Relaxed structures from a DFT study of these cases:
- tetrakis(tert-butoxo)hafnium adsorbed on a full inhibitor layer of ethanol (bound by EtOH → C2H5O* + ½ H2; 5.7 per nm²) on bare Ru(0001)
- the reaction Hf(OtBu)4 → C16H35HfO4* + H* (by C-H scission; Hf(OtBu)4 = tetrakis(tert-butoxo)hafnium) at a full inhibitor layer of ethanol (bound by EtOH → C2H5O* + ½ H2; 5.7 per nm²) on bare Ru(0001)
- the reaction Hf(OtBu)4 → Hf(OtBu)3* + OtBu* (Hf(OtBu)4 = tetrakis(tert-butoxo)hafnium) at a full inhibitor layer of ethanol (bound by EtOH → C2H5O* + ½ H2; 5.7 per nm²) on bare Ru(0001)
- the reaction [C2H5O]* + Hf(OtBu)4 → OtBu* + [C2H5O]Hf(OtBu)3 (Hf(OtBu)4 = tetrakis(tert-butoxo)hafnium) at a full inhibitor layer of ethanol (bound by EtOH → C2H5O* + ½ H2; 5.7 per nm²) on bare Ru(0001)
- tetrakis(tert-butoxo)hafnium adsorbed on a full inhibitor layer of ethanol (bound by EtOH → C2H5O* + ½ H2; 5.7 per nm²), less one molecule per cell, on bare Ru(0001)
- the reaction Hf(OtBu)4 → C16H35HfO4* + H* (by C-H scission; Hf(OtBu)4 = tetrakis(tert-butoxo)hafnium) at a full inhibitor layer of ethanol (bound by EtOH → C2H5O* + ½ H2; 5.7 per nm²), less one molecule per cell, on bare Ru(0001)
- the reaction [C2H5O]* + Hf(OtBu)4 → OtBu* + [C2H5O]Hf(OtBu)3 (Hf(OtBu)4 = tetrakis(tert-butoxo)hafnium) at a full inhibitor layer of ethanol (bound by EtOH → C2H5O* + ½ H2; 5.7 per nm²), less one molecule per cell, on bare Ru(0001)
- the reaction Hf(OtBu)4 → Hf(OtBu)3* + OtBu* (Hf(OtBu)4 = tetrakis(tert-butoxo)hafnium) at a full inhibitor layer of ethanol (bound by EtOH → C2H5O* + ½ H2; 5.7 per nm²), less one molecule per cell, on bare Ru(0001)

They can include metastable forms and reference structures, such as a clean host or a free molecule. Learned potentials proposed many of the starting structures, and made any amorphous part.

A slab (C32H76HfO12Ru100), relaxed in r2SCAN+rVV10 with the first 50 atoms held:
221
Lattice="13.485 0 0 -6.7425 11.6784 0 0 0 32.5" pbc="T T F"
Ru 0 1.557 6
Ru 2.697 1.557 6
Ru 5.394 1.557 6
Ru 8.091 1.557 6
Ru 10.788 1.557 6
Ru -1.349 3.893 6
Ru 1.348 3.893 6
Ru 4.045 3.893 6
Ru 6.742 3.893 6
Ru 9.439 3.893 6
Ru -2.697 6.229 6
Ru 0 6.229 6
Ru 2.697 6.229 6
Ru 5.394 6.229 6
Ru 8.091 6.229 6
Ru -4.046 8.564 6
Ru -1.349 8.564 6
Ru 1.348 8.564 6
Ru 4.045 8.564 6
Ru 6.742 8.564 6
Ru -5.394 10.9 6
Ru -2.697 10.9 6
Ru 0 10.9 6
Ru 2.697 10.9 6
Ru 5.394 10.9 6
Ru 1.348 0.779 8.126
Ru 4.045 0.779 8.126
Ru 6.742 0.779 8.126
Ru 9.439 0.779 8.126
Ru 12.136 0.779 8.126
Ru 0 3.114 8.126
Ru 2.697 3.114 8.126
Ru 5.394 3.114 8.126
Ru 8.091 3.114 8.126
Ru 10.788 3.114 8.126
Ru -1.349 5.45 8.126
Ru 1.348 5.45 8.126
Ru 4.045 5.45 8.126
Ru 6.742 5.45 8.126
Ru 9.439 5.45 8.126
Ru -2.697 7.786 8.126
Ru 0 7.786 8.126
Ru 2.697 7.786 8.126
Ru 5.394 7.786 8.126
Ru 8.091 7.786 8.126
Ru -4.046 10.121 8.126
Ru -1.349 10.121 8.126
Ru 1.348 10.121 8.126
Ru 4.045 10.121 8.126
Ru 6.742 10.121 8.126
Ru 0.012 1.551 10.236
Ru 2.689 1.572 10.25
Ru 4.058 3.885 10.239
Ru 9.441 3.883 10.235
Ru 0.004 6.233 10.218
Ru 8.094 6.247 10.242
Ru 4.037 8.557 10.239
Ru -2.699 10.884 10.237
Ru 0.003 10.885 10.242
Ru 2.698 10.891 10.249
Ru 5.403 1.561 10.251
Ru 8.097 1.567 10.272
Ru 10.796 1.561 10.275
Ru -1.36 3.891 10.252
Ru 1.363 3.899 10.251
Ru 6.741 3.879 10.26
Ru -2.697 6.228 10.25
Ru 2.711 6.215 10.254
Ru 5.394 6.217 10.263
Ru 6.758 8.549 10.256
Ru -4.044 8.575 10.264
Ru -1.338 8.564 10.268
Ru 1.348 8.569 10.28
Ru -5.397 10.907 10.256
Ru 5.386 10.914 10.253
Ru 9.413 0.697 12.315
Ru 1.422 0.76 12.321
Ru 4.087 0.795 12.27
Ru 6.727 0.798 12.311
Ru 12.15 0.799 12.312
Ru -0.006 3.075 12.276
Ru 2.691 3.128 12.287
Ru 5.411 3.138 12.312
Ru 8.097 3.13 12.315
Ru 1.318 5.446 12.279
Ru 9.435 5.402 12.26
Ru -1.295 5.504 12.291
Ru 6.733 5.466 12.294
Ru 2.694 7.748 12.312
Ru -2.758 7.797 12.312
Ru -0.015 7.778 12.31
Ru 5.429 7.811 12.292
Ru -1.364 10.148 12.31
Ru 1.378 10.145 12.329
Ru 4.089 10.091 12.305
Ru 6.706 10.101 12.287
Ru -4.105 10.181 12.324
Ru 10.814 3.11 12.418
Ru 4.017 5.479 12.416
Ru 8.167 7.756 12.362
H 5.395 4.678 13.361
O 9.391 3.98 13.849
O -1.195 2.359 13.875
O -0.188 6.368 13.912
O 5.325 9.329 13.89
O 1.553 11.513 13.94
O -1.47 11.611 13.853
O -3.936 7.508 14.063
O -4.638 11.554 14.083
C 3.528 6.344 14.322
H 2.657 7.072 14.302
H 4.388 6.949 14.611
H 2.593 3.583 14.676
H 0.261 0.414 14.835
H 1.283 4.748 14.94
H -4.451 9.254 15.041
H 7.403 10.398 15.004
H 7.568 5.471 15.103
H -2.751 8.814 15.131
H -0.405 8.755 15.109
C -5.66 11.407 15.066
C 9.372 4.317 15.237
H -1.737 6.632 15.223
C -0.642 6.624 15.243
C -3.769 8.408 15.16
H 3.932 1.739 15.301
C -1.013 2.64 15.259
H 4.957 4.145 15.318
C 5.044 9.284 15.286
H 3.094 11.199 15.259
C 2.005 11.321 15.272
C -1.701 11.59 15.25
H -1.31 3.682 15.429
C 2.213 4.359 15.357
H 10.026 5.184 15.372
H 4.02 8.911 15.413
H -2.588 10.979 15.438
H 5.677 1.95 15.49
H 0.058 2.562 15.483
H 7.312 3.767 15.507
H 6.236 7.503 15.45
H 8.534 1.747 15.565
C 3.249 5.454 15.556
H 10.657 1.611 15.692
C 7.964 4.627 15.678
H 5.074 10.311 15.67
H 1.572 10.387 15.656
H -0.84 11.106 15.727
C 4.829 1.316 15.76
H 9.781 3.477 15.806
C -0.107 7.935 15.772
H 0.984 7.915 15.819
H -0.312 5.797 15.883
C 6.023 8.403 16.034
H 12.098 0.69 16.108
C 8.348 0.83 16.127
C 11.66 1.689 16.105
C 4.543 4.826 16.059
H 6.97 8.908 16.22
H 2.002 3.88 16.32
H 5.28 5.601 16.274
H 7.291 0.805 16.382
C 1.601 0.009 16.463
H 2.005 1.022 16.53
H 8.495 7.243 16.51
C -4.011 7.719 16.489
O 2.771 6.322 16.587
H 7.944 4.882 16.742
H -3.254 6.959 16.689
H -4.354 10.986 16.748
H 4.71 1.325 16.848
H -0.503 8.121 16.777
H 4.342 4.269 16.978
H 5.597 8.1 16.995
H 8.923 0.861 17.054
H 11.592 2.041 17.137
H -5.958 11.594 17.187
H -3.968 8.455 17.298
H -1.775 4.767 17.484
H 3.311 10.313 17.499
H 0.209 3.237 17.841
H 0.791 10.308 17.863
Hf 2.169 6.514 18.408
C -1.835 4.924 18.564
O 0.394 5.76 18.604
C 3.453 10.384 18.578
H 5.849 5.521 18.667
H -2.231 5.925 18.743
H 4.388 9.881 18.836
C 0.139 3.407 18.917
O 2.234 8.37 18.897
C 0.959 10.375 18.939
H 3.541 11.439 18.852
H 10.952 4.194 18.982
H 4.76 3.299 19.165
C -0.451 4.788 19.192
H 0.945 11.429 19.227
H 1.144 3.34 19.343
C 2.287 9.718 19.305
H -0.476 2.616 19.354
H 0.14 9.862 19.448
O 3.345 5.493 19.524
C 5.702 5.823 19.706
H 5.562 6.907 19.736
C 4.628 3.607 20.204
C 4.477 5.122 20.289
H 6.603 5.575 20.272
H 3.735 3.119 20.599
C -0.515 5.052 20.694
H 5.492 3.268 20.779
C 2.507 9.753 20.815
H -0.902 6.056 20.881
H 0.485 4.979 21.127
H 3.444 9.251 21.066
H -1.163 4.33 21.196
H 2.554 10.78 21.181
H 1.691 9.237 21.324
C 4.239 5.562 21.73
H 4.088 6.643 21.771
H 3.348 5.073 22.13
H 5.09 5.305 22.364

A slab (C16H40O8Ru100), relaxed in r2SCAN+rVV10 with the first 50 atoms held:
164
Lattice="13.485 0 0 -6.7425 11.6784 0 0 0 25" pbc="T T F"
Ru 0 1.557 6
Ru 2.697 1.557 6
Ru 5.394 1.557 6
Ru 8.091 1.557 6
Ru 10.788 1.557 6
Ru -1.349 3.893 6
Ru 1.348 3.893 6
Ru 4.045 3.893 6
Ru 6.742 3.893 6
Ru 9.439 3.893 6
Ru -2.697 6.229 6
Ru 0 6.229 6
Ru 2.697 6.229 6
Ru 5.394 6.229 6
Ru 8.091 6.229 6
Ru -4.046 8.564 6
Ru -1.349 8.564 6
Ru 1.348 8.564 6
Ru 4.045 8.564 6
Ru 6.742 8.564 6
Ru -5.394 10.9 6
Ru -2.697 10.9 6
Ru 0 10.9 6
Ru 2.697 10.9 6
Ru 5.394 10.9 6
Ru 1.348 0.779 8.126
Ru 4.045 0.779 8.126
Ru 6.742 0.779 8.126
Ru 9.439 0.779 8.126
Ru 12.136 0.779 8.126
Ru 0 3.114 8.126
Ru 2.697 3.114 8.126
Ru 5.394 3.114 8.126
Ru 8.091 3.114 8.126
Ru 10.788 3.114 8.126
Ru -1.349 5.45 8.126
Ru 1.348 5.45 8.126
Ru 4.045 5.45 8.126
Ru 6.742 5.45 8.126
Ru 9.439 5.45 8.126
Ru -2.697 7.786 8.126
Ru 0 7.786 8.126
Ru 2.697 7.786 8.126
Ru 5.394 7.786 8.126
Ru 8.091 7.786 8.126
Ru -4.046 10.121 8.126
Ru -1.349 10.121 8.126
Ru 1.348 10.121 8.126
Ru 4.045 10.121 8.126
Ru 6.742 10.121 8.126
Ru 0.012 1.549 10.244
Ru 5.395 1.573 10.243
Ru 9.437 3.886 10.244
Ru 0.009 6.23 10.213
Ru 4.042 8.553 10.238
Ru -2.7 10.883 10.234
Ru 0.002 10.887 10.234
Ru 2.684 1.574 10.255
Ru 8.098 1.568 10.271
Ru 10.788 1.557 10.28
Ru -1.359 3.889 10.257
Ru 1.363 3.901 10.264
Ru 4.043 3.893 10.257
Ru 6.742 3.884 10.26
Ru -2.696 6.225 10.253
Ru 2.7 6.223 10.257
Ru 5.39 6.221 10.251
Ru 8.09 6.241 10.254
Ru 6.756 8.543 10.255
Ru -4.039 8.574 10.25
Ru -1.336 8.563 10.268
Ru 1.339 8.567 10.263
Ru -5.396 10.903 10.256
Ru 2.695 10.895 10.258
Ru 5.389 10.91 10.25
Ru 1.409 0.744 12.339
Ru 9.397 0.684 12.337
Ru 4.09 0.804 12.27
Ru 6.696 0.801 12.28
Ru 12.155 0.801 12.318
Ru -0.007 3.068 12.285
Ru 2.701 3.147 12.302
Ru 8.07 3.118 12.32
Ru 5.396 3.17 12.303
Ru 4.039 5.438 12.308
Ru 9.438 5.419 12.277
Ru -1.297 5.486 12.286
Ru 1.35 5.458 12.336
Ru 6.691 5.465 12.287
Ru -2.758 7.782 12.303
Ru 0.002 7.779 12.317
Ru 2.704 7.779 12.286
Ru 5.385 7.787 12.313
Ru 8.168 7.779 12.348
Ru 1.378 10.142 12.337
Ru 4.082 10.078 12.294
Ru 6.702 10.086 12.283
Ru -4.102 10.176 12.32
Ru -1.342 10.15 12.304
Ru 10.803 3.099 12.41
O 9.34 3.925 13.824
O -0.025 6.235 13.846
O -1.385 11.662 13.826
O -1.21 2.335 13.877
O 5.345 9.253 13.887
O 1.742 11.364 14.044
O -3.746 7.574 14.113
O -4.59 11.398 14.055
H -6.514 11.418 14.815
H -3.568 9.424 15.049
H 3.559 11.072 14.981
H -2.141 8.408 15.096
C 2.495 10.867 15.148
C -5.508 11.079 15.1
C 5.328 0.025 15.244
C 9.197 4.031 15.239
H 7.074 4.36 15.185
H 8.062 5.839 15.163
H 5.717 6.875 15.184
C -3.238 8.386 15.171
H 2.376 9.779 15.192
H -5.564 9.989 15.219
C -0.967 2.562 15.263
C -0.063 6.298 15.272
H 7.117 7.935 15.309
H 0.366 8.4 15.337
C 5.234 8.965 15.277
H 6.561 1.776 15.364
H 4.82 2.11 15.369
H 0.112 2.475 15.432
H -1.262 3.595 15.485
H 1.793 7.359 15.477
H 4.182 8.752 15.498
H 9.131 3.014 15.642
H 10.106 4.506 15.628
C 7.972 4.838 15.589
H -1.115 6.387 15.57
H -0.656 11.002 15.605
H -2.401 11.352 15.561
C 5.593 1.428 15.736
H 0.331 5.352 15.658
C 6.094 7.786 15.658
C 0.746 7.47 15.774
H 5.521 9.865 15.836
H 12.092 0.564 15.939
H 10.689 1.63 15.875
C 11.749 1.585 16.116
H 1.846 1.12 16.242
C 1.667 0.054 16.397
H 8.72 0.895 16.369
C -3.644 7.843 16.526
C 2.034 11.487 16.453
H -3.3 6.813 16.649
H 7.868 4.926 16.675
H 6.102 7.648 16.743
H 8.758 7.853 16.654
H 1.049 11.121 16.744
H 5.6 1.458 16.829
H -4.155 11.285 16.775
H 0.689 7.536 16.864
H 11.878 1.817 17.176
H -5.848 11.611 17.162
H -3.2 8.452 17.318
H 2.739 11.24 17.252

A slab (C32H76HfO12Ru100), relaxed in r2SCAN+rVV10 with the first 50 atoms held:
221
Lattice="13.485 0 0 -6.7425 11.6784 0 0 0 32.5" pbc="T T F"
Ru 0 1.557 6
Ru 2.697 1.557 6
Ru 5.394 1.557 6
Ru 8.091 1.557 6
Ru 10.788 1.557 6
Ru -1.349 3.893 6
Ru 1.348 3.893 6
Ru 4.045 3.893 6
Ru 6.742 3.893 6
Ru 9.439 3.893 6
Ru -2.697 6.229 6
Ru 0 6.229 6
Ru 2.697 6.229 6
Ru 5.394 6.229 6
Ru 8.091 6.229 6
Ru -4.046 8.564 6
Ru -1.349 8.564 6
Ru 1.348 8.564 6
Ru 4.045 8.564 6
Ru 6.742 8.564 6
Ru -5.394 10.9 6
Ru -2.697 10.9 6
Ru 0 10.9 6
Ru 2.697 10.9 6
Ru 5.394 10.9 6
Ru 1.348 0.779 8.126
Ru 4.045 0.779 8.126
Ru 6.742 0.779 8.126
Ru 9.439 0.779 8.126
Ru 12.136 0.779 8.126
Ru 0 3.114 8.126
Ru 2.697 3.114 8.126
Ru 5.394 3.114 8.126
Ru 8.091 3.114 8.126
Ru 10.788 3.114 8.126
Ru -1.349 5.45 8.126
Ru 1.348 5.45 8.126
Ru 4.045 5.45 8.126
Ru 6.742 5.45 8.126
Ru 9.439 5.45 8.126
Ru -2.697 7.786 8.126
Ru 0 7.786 8.126
Ru 2.697 7.786 8.126
Ru 5.394 7.786 8.126
Ru 8.091 7.786 8.126
Ru -4.046 10.121 8.126
Ru -1.349 10.121 8.126
Ru 1.348 10.121 8.126
Ru 4.045 10.121 8.126
Ru 6.742 10.121 8.126
Ru 0.001 1.565 10.237
Ru 2.699 1.551 10.232
Ru 5.402 1.556 10.242
Ru -2.702 6.221 10.242
Ru -1.343 8.568 10.237
Ru -5.376 10.895 10.238
Ru -2.701 10.889 10.249
Ru -0.006 10.891 10.249
Ru 2.704 10.893 10.247
Ru 5.384 10.895 10.249
Ru 8.091 1.567 10.258
Ru 10.782 1.564 10.279
Ru -1.356 3.884 10.286
Ru 1.351 3.881 10.277
Ru 4.05 3.901 10.255
Ru 6.731 3.891 10.263
Ru 9.459 3.891 10.257
Ru 0.008 6.223 10.251
Ru 2.703 6.233 10.275
Ru 5.388 6.227 10.258
Ru 8.089 6.236 10.251
Ru 1.368 8.548 10.281
Ru -4.053 8.571 10.262
Ru 4.041 8.556 10.259
Ru 6.738 8.558 10.27
Ru 6.793 0.735 12.306
Ru 9.415 0.75 12.303
Ru 1.295 0.764 12.278
Ru 4.065 0.817 12.277
Ru 12.171 0.754 12.285
Ru 0.014 3.114 12.296
Ru 2.718 3.059 12.304
Ru 5.373 3.075 12.324
Ru 8.082 3.132 12.295
Ru 1.361 5.412 12.312
Ru 6.774 5.438 12.327
Ru -1.357 5.48 12.294
Ru 4.091 5.455 12.307
Ru 9.374 5.458 12.304
Ru -2.655 7.763 12.286
Ru -0.047 7.788 12.288
Ru 5.413 7.785 12.292
Ru 8.068 7.801 12.292
Ru -1.364 10.136 12.282
Ru 1.339 10.145 12.296
Ru 4.066 10.093 12.301
Ru 6.728 10.139 12.294
Ru 10.797 3.112 12.377
Ru 2.704 7.754 12.387
Ru -4.033 10.119 12.357
O 0.034 0.141 13.879
O 4.056 2.186 13.907
O -1.385 7.119 13.906
O 1.298 11.64 13.859
O 8.096 4.993 13.956
H 1.909 4.916 14.191
O 10.784 3.052 14.354
O 2.512 7.714 14.369
O -4.001 10.183 14.351
H 4.093 5.391 14.549
H 0.546 6.075 14.6
H 4.497 10.731 14.598
H -4.015 8.159 14.747
H -0.387 2.596 14.761
H 10.561 5.056 14.802
H 7.895 8.942 14.786
H 1.376 2.31 14.872
H -1.305 4.422 15.026
C 1.467 5.614 14.955
H 7.528 6.686 14.986
H 5.645 8.58 14.988
C -4.526 9.092 15.049
H -1.716 9.59 14.965
C -2.374 4.163 15.139
H -0.012 9.052 15.063
C 0.135 0.58 15.235
H 3.225 0.815 15.195
C 4.056 1.53 15.186
H 7.283 2.132 15.217
C 7.943 5.691 15.195
H 3.354 9.533 15.24
C 7.811 0.057 15.268
H 4.982 0.947 15.256
C 0.404 2.064 15.308
C 2.503 6.678 15.319
C -1.443 7.475 15.285
H 9.015 1.823 15.441
C 3.868 6.013 15.44
H 4.661 6.751 15.536
C -1.018 8.913 15.474
C 4.238 10.125 15.497
H 0.046 11.391 15.458
H 6.113 4.674 15.59
H 8.933 5.828 15.645
H -2.461 7.304 15.649
H 0.951 0.014 15.696
H 12.68 0.348 15.743
C 8.012 1.481 15.712
H 1.218 4.941 15.783
H -0.783 6.801 15.845
C 5.395 9.216 15.845
H 1.764 11.06 15.771
C 7.03 4.928 16.123
H 6.28 9.799 16.105
H 3.066 3.133 16.235
H 0.379 2.408 16.347
C 3.96 2.512 16.327
H 3.9 5.335 16.296
H 4.837 3.159 16.364
H 7.495 4.007 16.472
H -1.002 9.18 16.535
C 10.812 3.874 16.598
H 1.164 7.825 16.571
C -4.395 9.271 16.554
O 3.954 11.002 16.558
C 2.126 7.321 16.662
H 5.138 8.583 16.698
H 7.885 1.562 16.795
H 9.742 3.726 16.755
H -3.35 9.421 16.834
H 11.325 2.964 16.919
H 2.874 8.064 16.949
H -4.966 10.133 16.904
H 6.77 5.542 16.991
H -4.769 8.382 17.072
H -2.342 4.707 17.227
H 3.9 1.962 17.271
H 2.062 6.574 17.457
H -0.475 11.424 17.732
H 4.684 7.18 18.489
H 0.59 9.255 18.45
Hf 3.763 11.246 18.464
H -0.532 3.323 18.566
H 6.717 8.66 18.628
C 6.274 0.088 18.769
H 6.381 1.175 18.771
O 1.9 11.495 18.913
O 11.563 1.101 18.992
H 0.516 2.039 19.191
H -1.428 11.51 19.224
H 10.57 3.511 19.384
O 4.396 9.679 19.356
C -0.267 2.751 19.457
C 0.57 9.598 19.487
C 0.683 11.12 19.534
C 4.523 7.303 19.562
C 6.566 8.751 19.705
H 3.45 7.25 19.754
H -0.358 9.254 19.95
C 11.997 2.007 19.99
C 5.08 8.641 20.036
H 1.413 9.143 20.014
H 6.953 9.72 20.027
H 5.012 6.476 20.08
H 0.128 3.441 20.207
H 7.137 7.966 20.205
C 10.856 2.976 20.291
H 9.985 2.426 20.657
H 13.162 0.499 21.011
H 7.561 1.023 20.997
H 11.152 3.704 21.05
C 0.712 11.616 20.977
C 12.364 1.209 21.239
C 4.841 8.821 21.532
H 1.557 11.172 21.508
H -0.207 11.348 21.503
H 11.494 0.649 21.593
H 3.771 8.772 21.748
H 5.218 9.791 21.859
H -0.784 1.866 22.044
H 5.346 8.04 22.104

A slab (C18H44O8Ru100), relaxed in r2SCAN+rVV10 with the first 50 atoms held:
170
Lattice="13.485 0 0 -6.7425 11.6784 0 0 0 32.5" pbc="T T F"
Ru 0 1.557 6
Ru 2.697 1.557 6
Ru 5.394 1.557 6
Ru 8.091 1.557 6
Ru 10.788 1.557 6
Ru -1.349 3.893 6
Ru 1.348 3.893 6
Ru 4.045 3.893 6
Ru 6.742 3.893 6
Ru 9.439 3.893 6
Ru -2.697 6.229 6
Ru 0 6.229 6
Ru 2.697 6.229 6
Ru 5.394 6.229 6
Ru 8.091 6.229 6
Ru -4.046 8.564 6
Ru -1.349 8.564 6
Ru 1.348 8.564 6
Ru 4.045 8.564 6
Ru 6.742 8.564 6
Ru -5.394 10.9 6
Ru -2.697 10.9 6
Ru 0 10.9 6
Ru 2.697 10.9 6
Ru 5.394 10.9 6
Ru 1.348 0.779 8.126
Ru 4.045 0.779 8.126
Ru 6.742 0.779 8.126
Ru 9.439 0.779 8.126
Ru 12.136 0.779 8.126
Ru 0 3.114 8.126
Ru 2.697 3.114 8.126
Ru 5.394 3.114 8.126
Ru 8.091 3.114 8.126
Ru 10.788 3.114 8.126
Ru -1.349 5.45 8.126
Ru 1.348 5.45 8.126
Ru 4.045 5.45 8.126
Ru 6.742 5.45 8.126
Ru 9.439 5.45 8.126
Ru -2.697 7.786 8.126
Ru 0 7.786 8.126
Ru 2.697 7.786 8.126
Ru 5.394 7.786 8.126
Ru 8.091 7.786 8.126
Ru -4.046 10.121 8.126
Ru -1.349 10.121 8.126
Ru 1.348 10.121 8.126
Ru 4.045 10.121 8.126
Ru 6.742 10.121 8.126
Ru 0.005 1.571 10.243
Ru 2.695 1.554 10.237
Ru 5.396 1.558 10.246
Ru 4.048 3.906 10.248
Ru -2.696 6.223 10.245
Ru 0.015 6.224 10.247
Ru 8.094 6.237 10.241
Ru -1.34 8.571 10.237
Ru 4.047 8.562 10.247
Ru -5.379 10.894 10.24
Ru 2.715 10.901 10.249
Ru 8.092 1.566 10.257
Ru 10.789 1.565 10.283
Ru -1.357 3.883 10.285
Ru 1.341 3.893 10.262
Ru 6.73 3.893 10.26
Ru 9.466 3.892 10.257
Ru 2.695 6.223 10.251
Ru 5.384 6.222 10.256
Ru -4.048 8.569 10.267
Ru 1.358 8.554 10.27
Ru 6.749 8.559 10.258
Ru -2.706 10.893 10.258
Ru -0.011 10.895 10.26
Ru 5.378 10.892 10.251
Ru 6.787 0.749 12.303
Ru 12.163 0.746 12.296
Ru 1.293 0.771 12.292
Ru 4.063 0.814 12.291
Ru 9.406 0.76 12.305
Ru 0.035 3.148 12.303
Ru 2.704 3.101 12.325
Ru 5.355 3.105 12.315
Ru 8.083 3.137 12.286
Ru 1.394 5.423 12.295
Ru 6.778 5.432 12.313
Ru -1.318 5.478 12.307
Ru 4.043 5.459 12.298
Ru 9.376 5.46 12.303
Ru -2.654 7.768 12.295
Ru -0.026 7.751 12.296
Ru 2.722 7.799 12.343
Ru 5.428 7.762 12.301
Ru 8.095 7.802 12.282
Ru 4.024 10.041 12.338
Ru -1.369 10.144 12.291
Ru 1.322 10.14 12.283
Ru 6.753 10.15 12.291
Ru 10.8 3.106 12.385
Ru -4.023 10.113 12.366
O -6.697 11.658 13.849
O 8.067 0.066 13.869
O 3.994 2.265 13.864
O 8.08 4.956 13.935
O -1.295 7.056 13.877
O 3.184 8.977 14.047
O 10.686 3.017 14.361
H 5.394 7.396 14.364
O -3.786 10.196 14.351
H 5.765 9.141 14.707
H -2.759 5.015 14.876
H -3.7 8.198 14.871
H 6.724 2.086 15.009
H 3.197 6.453 14.984
H 7.892 6.711 14.992
H 0.335 8.865 15.034
H 8.188 8.935 14.975
H -1.244 4.152 15.116
C 5.253 8.249 15.073
H 0.643 2.192 15.193
H 8.469 2.381 15.177
C 11.143 4.046 15.197
C 7.948 5.63 15.186
C -4.221 9.132 15.151
H -1.359 9.375 15.182
C 0.216 0.091 15.26
C 7.911 0.312 15.265
H 2.957 1.281 15.324
C 3.74 2.044 15.252
H 5.83 5.333 15.304
C -1.06 7.244 15.269
C 3.773 8.518 15.274
H 12.416 1.792 15.409
H 2.449 3.752 15.439
C 7.634 1.769 15.53
C -0.612 8.661 15.546
H -5.505 11.452 15.482
H -0.295 6.52 15.577
H 0.35 11.355 15.624
C -0.053 1.509 15.692
H 4.651 1.627 15.697
C 3.059 7.249 15.724
H 6.26 11.074 15.741
H 8.836 0.008 15.758
H 8.852 5.443 15.773
H -1.987 7.012 15.808
H 1.988 7.433 15.824
C 3.332 3.331 15.928
H 4.135 4.067 15.87
C 6.714 5.167 15.924
H 3.989 10.567 15.909
H 5.743 7.917 15.993
H 6.772 4.106 16.161
C 3.595 9.627 16.305
H 2.537 9.757 16.535
H 7.504 1.936 16.604
C 10.757 3.764 16.64
H -0.475 8.818 16.62
C -3.99 9.416 16.628
H 9.673 3.688 16.744
H 3.45 6.91 16.687
H 0.068 1.616 16.774
H -2.936 9.62 16.819
H 6.599 5.726 16.858
H 11.191 2.823 16.981
H 3.1 3.15 16.981
H -4.567 10.28 16.962
H -4.291 8.552 17.227
H 4.124 9.385 17.23
H -2.371 4.565 17.293

A molecule (C14H32HfO4), relaxed in r2SCAN+rVV10:
51
C14H32HfO4
C -0.047 -2.152 -3.773
C 0.861 -0.94 -3.867
O 0.835 -0.187 -2.688
H -1.076 -1.84 -3.58
H 0.272 -2.804 -2.957
H -0.028 -2.728 -4.701
H 1.892 -1.257 -4.066
H 0.552 -0.303 -4.705
Hf 0.305 0.22 -0.878
C 3.549 -0.408 1.408
C 2.296 -1.274 1.324
C 1.587 -1.329 2.674
C 2.64 -2.678 0.837
O 1.414 -0.688 0.39
H 3.284 0.603 1.723
H 4.262 -0.819 2.124
H 4.031 -0.35 0.431
H 2.23 -1.772 3.437
H 1.312 -0.322 2.993
H 0.678 -1.928 2.597
H 1.733 -3.279 0.753
H 3.114 -2.627 -0.145
H 3.324 -3.175 1.527
C 1.105 4.359 -0.148
C 0.085 3.268 0.161
C 0.139 2.884 1.638
C -1.322 3.715 -0.225
O 0.416 2.131 -0.615
H 0.892 5.266 0.42
H 2.109 4.015 0.106
H 1.082 4.599 -1.212
H 1.136 2.52 1.893
H -0.584 2.09 1.847
H -0.095 3.736 2.279
H -1.628 4.592 0.348
H -1.356 3.963 -1.287
H -2.034 2.908 -0.037
C -2.06 -2.544 0.209
C -2.512 -1.09 0.106
C -2.708 -0.49 1.495
C -3.789 -0.975 -0.719
O -1.499 -0.355 -0.555
H -2.808 -3.155 0.719
H -1.896 -2.957 -0.788
H -1.123 -2.603 0.767
H -3.49 -1.016 2.046
H -2.99 0.562 1.413
H -1.778 -0.556 2.065
H -4.608 -1.524 -0.251
H -3.625 -1.378 -1.719
H -4.079 0.073 -0.814
